Relaxed surfaces of BaF2 (P63/mmc)

Miller indices refer to the conventional cell with roughly a = 4.5 Å, c = 6.2 Å. A slab's termination, or an adsorbate's site, needn't be the most stable one. Unless it was free, the lattice is the bulk crystal's, which may come from another functional.

A (10-10) slab (8 Ba and 16 F atoms), relaxed in r2SCAN with the first 10 atoms held:
24
Lattice="4.4027 0 0 0 6.008 0 0 0 31.0514" pbc="T T F"
Ba 0 1.502 12.984
F 0 4.506 12.984
F 2.201 1.502 14.255
Ba 2.201 4.506 14.255
F 0 0 15.526
F 0 3.004 15.526
Ba 2.201 1.502 16.797
F 2.201 4.506 16.797
F 0 1.502 18.068
Ba 0 4.506 18.068
F 0 2.965 8.397
Ba 2.201 1.789 9.095
F 2.201 5.238 9.088
F 0 1.196 10.396
Ba 0 4.638 10.437
F 2.201 3.047 11.426
F 2.201 0.014 11.984
F 2.201 3.018 19.067
F 2.201 0.043 19.625
Ba 0 1.634 20.614
F 0 4.2 20.656
F 2.201 2.234 21.963
Ba 2.201 4.793 21.956
F 0 5.969 22.655

A (10-10) slab (8 Ba and 16 F atoms), relaxed in r2SCAN with the first 8 atoms held:
24
Lattice="4.4027 0 0 0 6.008 0 0 0 29.7804" pbc="T T F"
F 0 0 12.984
F 0 3.004 12.984
Ba 2.201 1.502 14.255
F 2.201 4.506 14.255
F 0 1.502 15.526
Ba 0 4.506 15.526
F 2.201 0 16.797
F 2.201 3.004 16.797
F 0 1.502 7.759
Ba 0 4.506 8.097
F 2.201 3.182 9.184
F 2.201 5.83 9.184
Ba 0 1.502 10.276
F 0 4.506 10.482
F 2.201 1.502 11.641
Ba 2.201 4.506 11.757
Ba 0 1.502 18.023
F 0 4.506 18.14
F 2.201 1.502 19.299
Ba 2.201 4.506 19.505
F 0 0.178 20.596
F 0 2.826 20.596
Ba 2.201 1.502 21.683
F 2.201 4.506 22.021

A (10-11) slab (20 Ba and 40 F atoms), relaxed in r2SCAN with the first 30 atoms held:
60
Lattice="7.4485 0 0 -2.6024 8.412 0 0 0 31.8964" pbc="T T F"
Ba 2.333 0.722 12.461
Ba 1.032 4.928 12.461
F -0.179 2.249 12.729
F -1.481 6.455 12.729
Ba 4.756 3.776 12.997
Ba 3.455 7.982 12.997
F 4.756 1.471 14.07
F 3.455 5.677 14.07
F 2.244 2.998 14.339
F 0.943 7.204 14.339
F 1.032 0.319 14.607
F -0.269 4.525 14.607
Ba -0.269 2.221 15.68
Ba -1.57 6.427 15.68
F 4.667 3.748 15.948
F 3.366 7.954 15.948
Ba 3.455 1.069 16.216
Ba 2.154 5.275 16.216
F 2.154 2.971 17.29
F 0.853 7.177 17.29
F 0.943 0.292 17.558
F -0.359 4.498 17.558
F 5.878 1.819 17.826
F 4.577 6.025 17.826
Ba 4.577 3.72 18.899
Ba 3.276 7.926 18.899
F 3.366 1.041 19.167
F 2.064 5.247 19.167
Ba 0.853 2.568 19.436
Ba -0.448 6.774 19.436
F 4.95 1.79 8.213
F 3.525 5.668 8.234
F 4.358 8.266 8.517
Ba 1.962 7.697 9.016
Ba 3.176 3.349 9.081
F 2.185 0.965 9.348
F 0.732 4.408 9.641
Ba -0.433 2.06 9.762
Ba -1.849 6.475 9.807
F 5.347 3.981 10.474
F 0.484 7.041 10.986
F 4.852 0.965 11.084
F 3.217 6.154 11.098
F 0.249 0.086 11.165
F 2.675 3.144 11.561
F 0.511 0.146 20.336
F 2.938 3.204 20.731
F 5.782 2.325 20.812
F 4.815 5.548 20.799
F 0.1 4.661 20.911
F 2.686 7.721 21.422
Ba 3.619 1.23 22.135
Ba 2.433 5.227 22.09
F -0.148 7.294 22.256
F 1.001 2.325 22.549
Ba 4.857 8.353 22.815
Ba 6.071 4.005 22.881
F 3.674 3.436 23.379
F 5.685 1.5 23.683
F 4.507 6.034 23.662

A (11-24) slab (18 Ba and 36 F atoms), relaxed in r2SCAN with the first 18 atoms held:
54
Lattice="7.6257 0 0 0 10.6598 0 0 0 25.7257" pbc="T T F"
F 2.542 2.54 11.622
Ba 5.084 2.54 11.622
F 3.813 5.205 11.622
Ba 2.542 7.87 11.622
F 5.084 7.87 11.622
F 3.813 10.534 11.622
Ba 1.271 0.721 12.863
F 6.355 0.721 12.863
F 0 3.386 12.863
F 1.271 6.051 12.863
Ba 6.355 6.051 12.863
F 0 8.716 12.863
F 3.813 1.568 14.104
Ba 2.542 4.233 14.104
F 5.084 4.233 14.104
F 3.813 6.898 14.104
F 2.542 9.563 14.104
Ba 5.084 9.563 14.104
Ba 6.691 2.153 7.812
F 6.908 4.799 7.781
Ba 0.935 7.483 7.812
F 0.718 10.129 7.781
F 1.472 2.53 8.331
F 6.153 7.86 8.331
F 5.179 0.205 8.359
F 2.446 5.535 8.359
Ba 2.76 0.462 9.062
F 4.555 2.979 9.054
Ba 4.865 5.792 9.062
F 3.071 8.309 9.054
F 7.151 1.611 10.212
F 0.475 6.941 10.212
Ba 1.223 4.255 10.287
Ba 6.403 9.585 10.287
F 6.388 4.604 10.673
F 1.238 9.934 10.673
F 1.238 2.168 15.053
F 6.388 7.498 15.053
Ba 6.403 2.517 15.439
Ba 1.223 7.847 15.439
F 0.475 5.161 15.513
F 7.151 10.491 15.513
Ba 2.76 0.98 16.663
F 3.071 3.794 16.671
Ba 4.865 6.31 16.663
F 4.555 9.124 16.671
F 5.179 1.238 17.366
F 6.153 4.243 17.395
F 2.446 6.568 17.366
F 1.472 9.573 17.395
F 0.718 1.973 17.945
Ba 0.935 4.619 17.914
F 6.908 7.303 17.945
Ba 6.691 9.949 17.914

A (0001) slab (12 Ba and 24 F atoms), relaxed in r2SCAN with the first 22 atoms held:
36
Lattice="4.4027 0 0 0 7.6257 0 0 0 33.824" pbc="T T F"
Ba 2.201 1.271 12.406
F 0 2.542 12.406
Ba 0 5.084 12.406
F 2.201 6.355 12.406
F 0 0 13.908
F 2.201 3.813 13.908
F 2.201 1.271 15.41
Ba 0 2.542 15.41
F 0 5.084 15.41
Ba 2.201 6.355 15.41
F 0 0 16.912
F 2.201 3.813 16.912
Ba 2.201 1.271 18.414
F 0 2.542 18.414
Ba 0 5.084 18.414
F 2.201 6.355 18.414
F 0 0 19.916
F 2.201 3.813 19.916
F 2.201 1.271 21.418
Ba 0 2.542 21.418
F 0 5.084 21.418
Ba 2.201 6.355 21.418
F 0 0.414 8.055
F 0 5.007 8.612
Ba 2.201 6.552 9.093
Ba 0 2.579 9.328
F 2.201 1.413 9.837
F 2.201 4.1 10.566
F 0 7.292 10.811
F 2.201 4.147 23.013
F 0 7.338 23.258
F 0 2.4 23.987
Ba 2.201 1.234 24.496
Ba 0 4.887 24.731
F 2.201 6.431 25.212
F 2.201 3.399 25.769
